Relaxed structures from a DFT study of gaseous RuF5; name: ruthenium pentafluoride

They can include metastable forms and fragments. An ion may have rearranged or come apart. Learned potentials proposed many of the starting structures.

The cation of RuF5 (5 F and 1 Ru atoms, charge +1, triplet), relaxed in ωB97X-D3(BJ):
6
pbc="F F F"
Ru 0.001 0 0
F 1.582 0.55 -0.662
F -0.772 0.4 -1.5
F -1.58 -0.548 0.664
F 0.117 1.187 1.259
F 0.653 -1.589 0.239

The anion of RuF5 (5 F and 1 Ru atoms, charge -1, quintet), relaxed in ωB97X-D3(BJ):
6
pbc="F F F"
Ru -0.07 0.043 -0.139
F 1.28 -0.547 -1.308
F -1.002 -1.559 -0.465
F 0.633 1.784 -0.261
F -1.644 0.769 0.591
F 0.804 -0.49 1.581
